Relaxed structures: Fm-3m KF(100) on Cmce BaSiN2(010)

6 cells of KF(100) on 2 of BaSiN2(010), with [011] along [001]; the film is strained by +1.5% and +0.1% in the plane and +0.0% along its normal. The learned potential PET-MAD placed the film on the substrate, for up to three pairs of terminations. DFT then relaxed up to 6 Å on each side of the interface, with the rest of the substrate held and the rest of the film rigid, and the same atoms of each slab alone.

The interface (32 Ba, 42 F, 42 K, 64 N and 32 Si atoms), relaxed in r2SCAN+rVV10:
212
Lattice="0 7.5741 0 -11.1989 0 0 0 0 53.76" pbc="T T F"
Ba -11.195 3.434 7.25
Ba -5.595 3.434 7.25
Ba -8.394 0.371 7.256
Ba -2.795 0.371 7.256
N -5.6 0.67 7.964
N 0 0.67 7.964
N -8.398 3.132 7.966
N -2.798 3.132 7.966
N -6.998 5.688 8.048
N -1.398 5.688 8.048
N -9.798 5.685 8.052
N -4.199 5.685 8.052
Si -8.396 4.818 8.53
Si -2.797 4.818 8.53
Si -11.197 6.558 8.53
Si -5.598 6.558 8.53
Si -11.196 1.087 9.69
Si -5.597 1.087 9.69
Si -8.396 2.716 9.692
Si -2.796 2.716 9.692
N -9.796 1.901 10.254
N -6.998 1.9 10.255
N -4.196 1.901 10.254
N -1.398 1.9 10.255
N -8.396 4.391 10.263
N -2.797 4.391 10.263
N -11.197 6.987 10.261
N -5.598 6.987 10.261
Ba -11.198 4.317 10.986
Ba -5.598 4.317 10.986
Ba -8.395 7.06 10.983
Ba -2.796 7.06 10.983
Ba -5.599 0.492 12.932
Ba 0 0.492 12.932
Ba -8.399 3.295 12.932
Ba -2.8 3.295 12.932
N -8.399 0.611 13.648
N -2.8 0.611 13.648
N -5.599 3.176 13.648
N 0 3.176 13.648
N -9.799 5.681 13.698
N -6.999 5.681 13.698
N -4.2 5.681 13.698
N -1.4 5.681 13.698
Si -5.599 4.85 14.243
Si 0 4.85 14.243
Si -8.399 6.511 14.243
Si -2.8 6.511 14.243
Si -8.399 1.063 15.363
Si -2.8 1.063 15.363
Si -5.599 2.724 15.363
Si 0 2.724 15.363
N -9.799 1.893 15.908
N -6.999 1.893 15.908
N -4.2 1.893 15.908
N -1.4 1.893 15.908
N -5.599 4.398 15.958
N 0 4.398 15.958
N -8.399 6.963 15.958
N -2.8 6.963 15.958
Ba -8.399 4.279 16.674
Ba -2.8 4.279 16.674
Ba -5.599 7.082 16.674
Ba 0 7.082 16.674
Ba -8.399 0.492 18.618
Ba -2.8 0.492 18.618
Ba -5.599 3.295 18.618
Ba 0 3.295 18.618
N -5.599 0.611 19.334
N 0 0.611 19.334
N -8.399 3.176 19.334
N -2.8 3.176 19.334
N -9.799 5.681 19.383
N -6.999 5.681 19.383
N -4.2 5.681 19.383
N -1.4 5.681 19.383
Si -8.399 4.85 19.928
Si -2.8 4.85 19.928
Si -5.599 6.511 19.928
Si 0 6.511 19.928
Si -5.599 1.063 21.049
Si 0 1.063 21.049
Si -8.399 2.724 21.049
Si -2.8 2.724 21.049
N -9.799 1.893 21.594
N -6.999 1.893 21.594
N -4.2 1.893 21.594
N -1.4 1.893 21.594
N -8.399 4.398 21.643
N -2.8 4.398 21.643
N -5.599 6.963 21.643
N 0 6.963 21.643
Ba -5.599 4.279 22.359
Ba 0 4.279 22.359
Ba -8.399 7.082 22.359
Ba -2.8 7.082 22.359
Ba -5.596 0.507 24.297
Ba -0.005 0.508 24.295
Ba -8.4 3.279 24.311
Ba -2.8 3.268 24.289
N -8.401 0.601 25.049
N -2.801 0.609 25.035
N -11.197 3.171 25.042
N -5.603 3.172 25.043
N -4.199 5.671 25.032
N -1.402 5.673 25.028
N -9.803 5.681 25.063
N -6.997 5.682 25.067
Si -5.595 4.849 25.605
Si -0.007 4.848 25.602
Si -8.401 6.499 25.619
Si -2.8 6.503 25.589
Si -8.402 1.036 26.776
Si -2.801 1.016 26.786
Si -5.6 2.751 26.781
Si -0.002 2.754 26.783
N -9.792 1.903 27.285
N -7.009 1.901 27.283
N -4.209 1.875 27.283
N -1.396 1.879 27.283
N -5.587 4.434 27.331
N -0.017 4.437 27.327
N -8.402 6.927 27.347
N -2.799 6.906 27.31
Ba -2.806 4.206 27.892
Ba -11.158 7.156 27.919
Ba -5.647 7.161 27.931
Ba -8.394 4.162 28.023
K -8.475 1.735 30.335
K -4.741 1.946 30.36
K -1.009 1.928 30.366
F -2.862 3.802 30.569
F -10.118 3.868 30.634
F -6.839 3.868 30.602
F -10.485 7.51 30.559
F -6.444 7.503 30.557
K -1.002 5.582 30.748
K -4.748 5.554 30.753
K -8.474 5.881 30.796
F -2.899 7.473 30.762
K -10.391 0.016 33.249
K -6.554 0.017 33.243
F -8.474 1.799 33.169
F -4.755 1.923 33.185
F -1 1.911 33.188
K -10.286 3.733 33.219
K -6.671 3.734 33.215
K -2.881 0.021 33.256
K -2.872 3.74 33.261
F -4.759 5.624 33.279
F -0.997 5.633 33.277
F -8.473 5.726 33.3
K -8.477 1.877 35.876
K -4.744 1.877 35.876
K -1.011 1.877 35.876
F -10.344 3.771 35.876
F -6.611 3.771 35.876
F -2.878 3.771 35.876
K -8.477 5.664 35.876
K -4.744 5.664 35.876
K -1.011 5.664 35.876
F -10.344 7.558 35.876
F -6.611 7.558 35.876
F -2.878 7.558 35.876
F -8.477 1.877 38.513
F -4.744 1.877 38.513
F -1.011 1.877 38.513
K -10.344 3.771 38.513
K -6.611 3.771 38.513
K -2.878 3.771 38.513
F -8.477 5.664 38.513
F -4.744 5.664 38.513
F -1.011 5.664 38.513
K -10.344 7.558 38.513
K -6.611 7.558 38.513
K -2.878 7.558 38.513
K -8.477 1.877 41.151
K -4.744 1.877 41.151
K -1.011 1.877 41.151
F -10.344 3.771 41.151
F -6.611 3.771 41.151
F -2.878 3.771 41.151
K -8.477 5.664 41.151
K -4.744 5.664 41.151
K -1.011 5.664 41.151
F -10.344 7.558 41.151
F -6.611 7.558 41.151
F -2.878 7.558 41.151
F -8.475 1.881 43.802
F -4.742 1.881 43.802
F -1.009 1.881 43.802
K -10.334 3.778 43.79
K -6.601 3.778 43.79
K -2.868 3.778 43.79
F -8.475 5.668 43.802
F -4.742 5.668 43.802
F -1.009 5.668 43.802
K -10.334 7.565 43.79
K -6.601 7.565 43.79
K -2.868 7.565 43.79
K -8.477 1.877 46.43
K -4.744 1.877 46.43
K -1.011 1.877 46.43
F -10.344 3.769 46.408
F -6.611 3.769 46.408
F -2.878 3.769 46.408
K -8.477 5.664 46.43
K -4.744 5.664 46.43
K -1.011 5.664 46.43
F -10.344 7.556 46.408
F -6.611 7.556 46.408
F -2.878 7.556 46.408

The strained slab of Fm-3m KF(100) alone (42 F and 42 K atoms), relaxed in r2SCAN+rVV10:
84
Lattice="0 7.5741 0 -11.1989 0 0 0 0 30.24" pbc="T T F"
K -8.471 1.87 7.203
K -4.738 1.87 7.203
K -1.005 1.87 7.203
F -10.338 3.763 7.221
F -6.604 3.763 7.221
F -2.872 3.763 7.221
K -8.471 5.657 7.203
K -4.738 5.657 7.203
K -1.005 5.657 7.203
F -10.338 7.55 7.221
F -6.604 7.55 7.221
F -2.872 7.55 7.221
F -8.471 1.87 9.837
F -4.738 1.87 9.837
F -1.006 1.87 9.837
K -10.337 3.764 9.846
K -6.604 3.764 9.846
K -2.872 3.764 9.846
F -8.471 5.657 9.837
F -4.738 5.657 9.837
F -1.006 5.657 9.837
K -10.337 7.55 9.846
K -6.604 7.55 9.846
K -2.872 7.55 9.846
K -8.471 1.87 12.483
K -4.738 1.87 12.483
K -1.005 1.87 12.483
F -10.337 3.763 12.483
F -6.604 3.763 12.483
F -2.871 3.763 12.483
K -8.471 5.657 12.483
K -4.738 5.657 12.483
K -1.005 5.657 12.483
F -10.337 7.55 12.483
F -6.604 7.55 12.483
F -2.871 7.55 12.483
F -8.471 1.87 15.12
F -4.738 1.87 15.12
F -1.005 1.87 15.12
K -10.337 3.763 15.12
K -6.604 3.763 15.12
K -2.871 3.763 15.12
F -8.471 5.657 15.12
F -4.738 5.657 15.12
F -1.005 5.657 15.12
K -10.337 7.55 15.12
K -6.604 7.55 15.12
K -2.871 7.55 15.12
K -8.471 1.87 17.758
K -4.738 1.87 17.758
K -1.005 1.87 17.758
F -10.337 3.763 17.758
F -6.604 3.763 17.758
F -2.871 3.763 17.758
K -8.471 5.657 17.758
K -4.738 5.657 17.758
K -1.005 5.657 17.758
F -10.337 7.55 17.758
F -6.604 7.55 17.758
F -2.871 7.55 17.758
F -8.469 1.874 20.409
F -4.736 1.874 20.409
F -1.003 1.874 20.409
K -10.328 3.771 20.397
K -6.595 3.771 20.397
K -2.862 3.771 20.397
F -8.469 5.661 20.409
F -4.736 5.661 20.409
F -1.003 5.661 20.409
K -10.328 7.558 20.397
K -6.595 7.558 20.397
K -2.862 7.558 20.397
K -8.47 1.869 23.037
K -4.737 1.869 23.037
K -1.005 1.869 23.037
F -10.337 3.761 23.015
F -6.604 3.761 23.015
F -2.871 3.761 23.015
K -8.47 5.656 23.037
K -4.737 5.656 23.037
K -1.005 5.656 23.037
F -10.337 7.549 23.015
F -6.604 7.549 23.015
F -2.871 7.549 23.015
